Relaxed structures: Fm-3m Ir(111) on R-3m Bi2GeTe4(0001)

7 cells of Ir(111) on 3 of Bi2GeTe4(0001), with [12-3] along [10-10]; the film is strained by +4.7% and +4.7% in the plane and −2.1% along its normal. The learned potential PET-MAD placed the film on the substrate, for up to three pairs of terminations. DFT then relaxed up to 6 Å on each side of the interface, with the rest of the substrate held and the rest of the film rigid, and the same atoms of each slab alone.

The interface (Bi12Ge6Ir42Te24), relaxed in r2SCAN+rVV10:
84
Lattice="0 7.5043 0 -6.4989 -3.7521 0 0 0 51.84" pbc="T T F"
Te -4.33 -2.5 6.816
Te -6.496 1.252 6.816
Te -2.163 1.252 6.816
Bi -4.327 0.001 8.559
Bi -6.493 3.754 8.559
Bi -2.161 3.754 8.559
Te -6.497 -1.249 10.667
Te -2.164 -1.249 10.667
Te -4.331 2.503 10.667
Ge -4.333 -2.501 12.304
Ge -2.166 1.251 12.304
Ge 0 5.003 12.304
Te -4.333 0 13.951
Te 0 0 13.951
Te -2.166 3.752 13.951
Bi -2.166 -1.251 16.043
Bi -4.333 2.501 16.043
Bi 0 2.501 16.043
Te -4.333 -2.501 17.789
Te -2.166 1.251 17.789
Te 0 5.003 17.789
Te -4.333 0 20.91
Te 0 0 20.91
Te -2.166 3.752 20.91
Bi -2.166 -1.251 22.656
Bi -4.333 2.501 22.656
Bi 0 2.501 22.656
Te -4.333 -2.501 24.749
Te -2.166 1.251 24.749
Te 0 5.003 24.749
Ge -4.333 0 26.396
Ge 0 0 26.396
Ge -2.166 3.752 26.396
Te -4.291 2.489 28.045
Te -0.005 2.547 28.042
Te -2.199 6.227 28.05
Bi -4.41 -2.457 30.139
Bi -2.159 1.18 30.132
Bi -6.441 1.314 30.131
Te -2.169 3.759 31.699
Te -4.335 0.018 32.146
Te -0.005 0.014 32.173
Ir -3.101 -1.068 34.302
Ir -5.894 -0.508 34.306
Ir -1.239 1.116 34.295
Ir -4.01 1.633 34.305
Ir -2.168 3.772 34.267
Ir -4.934 4.296 34.293
Ir -0.332 5.905 34.296
Ir -4.645 -1.595 36.419
Ir 0 0.023 36.42
Ir -2.775 0.557 36.419
Ir -5.578 1.1 36.418
Ir -0.93 2.702 36.412
Ir -3.714 3.237 36.414
Ir -1.862 5.38 36.412
Ir -6.179 -2.125 38.567
Ir -1.546 -0.504 38.567
Ir -4.332 0.023 38.573
Ir -2.475 2.162 38.565
Ir -5.271 2.696 38.566
Ir -0.616 4.312 38.566
Ir -3.405 4.849 38.566
Ir -3.098 -1.052 40.743
Ir -5.883 -0.516 40.743
Ir -1.241 1.092 40.743
Ir -4.026 1.628 40.743
Ir -2.169 3.773 40.743
Ir -4.955 4.309 40.743
Ir -0.312 5.917 40.743
Ir -4.644 -1.589 42.908
Ir -0.002 0.019 42.908
Ir -2.787 0.555 42.908
Ir -5.572 1.091 42.908
Ir -0.93 2.699 42.908
Ir -3.716 3.235 42.908
Ir -1.859 5.38 42.908
Ir -6.189 -2.126 45
Ir -1.547 -0.518 45
Ir -4.332 0.018 45
Ir -2.475 2.162 45
Ir -5.261 2.698 45
Ir -0.619 4.307 45
Ir -3.404 4.843 45

The strained slab of Fm-3m Ir(111) alone (Ir42), relaxed in r2SCAN+rVV10:
42
Lattice="0 7.5043 0 -6.4989 -3.7521 0 0 0 24" pbc="T T F"
Ir -3.095 -1.049 6.676
Ir -5.881 -0.513 6.676
Ir -1.239 1.096 6.676
Ir -4.024 1.631 6.676
Ir -2.167 3.775 6.676
Ir -4.952 4.311 6.676
Ir -0.311 5.919 6.676
Ir -6.498 -3.725 8.771
Ir -4.641 -1.581 8.771
Ir -2.784 0.563 8.771
Ir -5.569 1.099 8.771
Ir -0.927 2.707 8.771
Ir -3.712 3.243 8.771
Ir -1.855 5.387 8.771
Ir -6.187 -2.12 10.92
Ir -1.545 -0.512 10.92
Ir -4.331 0.024 10.92
Ir -2.474 2.168 10.92
Ir -5.259 2.704 10.92
Ir -0.617 4.312 10.92
Ir -3.402 4.848 10.92
Ir -3.095 -1.047 13.098
Ir -5.88 -0.511 13.098
Ir -1.238 1.097 13.098
Ir -4.023 1.633 13.098
Ir -2.166 3.777 13.098
Ir -4.952 4.313 13.098
Ir -0.309 5.921 13.098
Ir -6.498 -3.728 15.262
Ir -4.641 -1.584 15.262
Ir -2.784 0.56 15.262
Ir -5.57 1.096 15.262
Ir -0.928 2.704 15.262
Ir -3.713 3.24 15.262
Ir -1.856 5.384 15.262
Ir -6.186 -2.121 17.354
Ir -1.544 -0.513 17.354
Ir -4.329 0.023 17.354
Ir -2.473 2.167 17.354
Ir -5.258 2.703 17.354
Ir -0.616 4.311 17.354
Ir -3.401 4.847 17.354
